Relaxed structures: Fm-3m Rh(111) on P63/mmc Ti3AlC2(0001)

4 cells of Rh(111) on 3 of Ti3AlC2(0001), with [1-10] along [1-100]; the film is strained by −1.0% and −1.0% in the plane and +0.8% along its normal. The learned potential PET-MAD placed the film on the substrate, for up to three pairs of terminations. DFT then relaxed up to 6 Å on each side of the interface, with the rest of the substrate held and the rest of the film rigid, and the same atoms of each slab alone.

The interface (Al6C12Rh24Ti18), relaxed in r2SCAN+rVV10:
60
Lattice="0 5.3121 0 -4.6004 -2.6561 0 0 0 43.2" pbc="T T F"
Al -3.063 -0.002 6.878
Al -4.597 2.655 6.878
Al -1.53 2.655 6.878
Ti -1.535 -0.886 9.117
Ti -3.068 1.77 9.117
Ti -0.001 1.77 9.117
C -1.534 0.884 10.205
C -3.068 3.54 10.205
C -0.001 3.54 10.205
Ti -3.069 0 11.486
Ti -0.002 0 11.486
Ti -1.535 2.656 11.486
C -1.534 -0.885 12.775
C -3.067 1.771 12.775
C 0 1.771 12.775
Ti -3.067 -1.771 13.853
Ti -1.534 0.885 13.853
Ti 0 3.541 13.853
Al -3.067 0 16.133
Al 0 0 16.133
Al -1.534 2.656 16.133
Ti -3.067 -1.771 18.414
Ti -1.534 0.885 18.414
Ti 0 3.541 18.414
C -3.066 1.772 19.495
C -0.002 1.772 19.493
C -1.535 4.425 19.492
Ti -4.597 -2.653 20.793
Ti -3.062 -0.003 20.793
Ti -1.535 2.652 20.779
C -3.069 -1.766 22.073
C -4.585 0.886 22.051
C -1.526 0.869 22.077
Ti -3.044 1.78 23.187
Ti -0.021 1.799 23.173
Ti -1.512 4.377 23.18
Rh -1.832 2.421 25.316
Rh -4.151 -1.623 25.421
Rh -1.896 -0.202 25.435
Rh -4.186 1.051 25.377
Rh -3.404 -0.268 27.625
Rh -1.083 1.08 27.624
Rh -3.38 2.376 27.635
Rh -1.1 3.743 27.631
Rh -2.625 1.058 29.812
Rh -0.327 2.39 29.811
Rh -2.63 3.714 29.809
Rh -0.326 5.043 29.813
Rh -4.158 -1.594 32.013
Rh -1.858 -0.266 32.013
Rh -4.158 1.062 32.013
Rh -1.858 2.39 32.013
Rh -3.395 -0.273 34.187
Rh -1.095 1.055 34.187
Rh -3.395 2.383 34.187
Rh -1.095 3.711 34.187
Rh -2.627 1.058 36.343
Rh -0.327 2.386 36.343
Rh -2.627 3.714 36.343
Rh -0.327 5.042 36.343

The strained slab of Fm-3m Rh(111) alone (Rh24), relaxed in r2SCAN+rVV10:
24
Lattice="0 5.3121 0 -4.6004 -2.6561 0 0 0 24" pbc="T T F"
Rh -4.112 -1.627 6.563
Rh -1.811 -0.297 6.563
Rh -4.111 1.029 6.563
Rh -1.812 2.359 6.564
Rh -3.346 -0.298 8.718
Rh -1.046 1.031 8.72
Rh -3.347 2.358 8.72
Rh -1.047 3.687 8.719
Rh -2.581 1.032 10.896
Rh -0.28 2.361 10.895
Rh -2.581 3.689 10.895
Rh -0.281 5.017 10.896
Rh -4.115 -1.621 13.107
Rh -1.815 -0.293 13.107
Rh -4.115 1.035 13.107
Rh -1.815 2.363 13.107
Rh -3.352 -0.3 15.281
Rh -1.052 1.028 15.281
Rh -3.352 2.356 15.281
Rh -1.052 3.684 15.281
Rh -2.584 1.031 17.437
Rh -0.284 2.359 17.437
Rh -2.584 3.687 17.437
Rh -0.284 5.015 17.437

The interface (Al6C12Rh24Ti18), relaxed in r2SCAN+rVV10:
60
Lattice="0 5.3121 0 -4.6004 -2.6561 0 0 0 43.2" pbc="T T F"
Ti -3.068 -1.77 6.951
Ti -1.535 0.886 6.951
Ti -0.001 3.542 6.951
C -1.534 -0.885 7.99
C -3.067 1.771 7.99
C 0 1.771 7.99
Ti -3.069 0.001 9.308
Ti -0.002 0.001 9.308
Ti -1.535 2.657 9.308
C -3.066 -1.771 10.586
C -4.599 0.886 10.586
C -1.532 0.886 10.586
Ti -1.534 -0.885 11.659
Ti -3.067 1.771 11.659
Ti 0 1.771 11.659
Al -3.067 0 13.939
Al 0 0 13.939
Al -1.534 2.656 13.939
Ti -1.534 -0.885 16.22
Ti -3.067 1.771 16.22
Ti 0 1.771 16.22
C -3.067 -1.771 17.298
C -1.534 0.885 17.298
C 0 3.541 17.298
Ti -4.599 -2.654 18.586
Ti -3.069 -0.002 18.585
Ti -1.537 2.656 18.588
C -4.593 -0.891 19.876
C -1.548 -0.893 19.873
C -3.07 1.786 19.874
Ti -1.541 0.877 20.925
Ti 0 3.547 20.934
Ti -3.07 -1.767 20.986
Al -0.226 -0.096 23.245
Al -3.093 0.285 23.243
Al -1.236 2.43 23.264
Rh -4.018 -0.803 25.213
Rh -1.68 0.592 25.243
Rh -3.965 1.864 25.379
Rh -1.721 3.286 25.42
Rh -3.219 0.539 27.537
Rh -0.928 1.907 27.533
Rh -3.241 3.217 27.566
Rh -0.916 4.563 27.562
Rh -2.463 -0.774 29.737
Rh -0.17 0.568 29.738
Rh -2.465 1.881 29.732
Rh -0.161 3.219 29.728
Rh -3.995 -0.765 31.938
Rh -1.695 0.563 31.938
Rh -3.995 1.891 31.938
Rh -1.695 3.219 31.938
Rh -3.233 0.556 34.112
Rh -0.932 1.884 34.112
Rh -3.233 3.212 34.112
Rh -0.932 4.54 34.112
Rh -2.465 -0.769 36.268
Rh -0.164 0.559 36.268
Rh -2.465 1.887 36.268
Rh -0.164 3.215 36.268
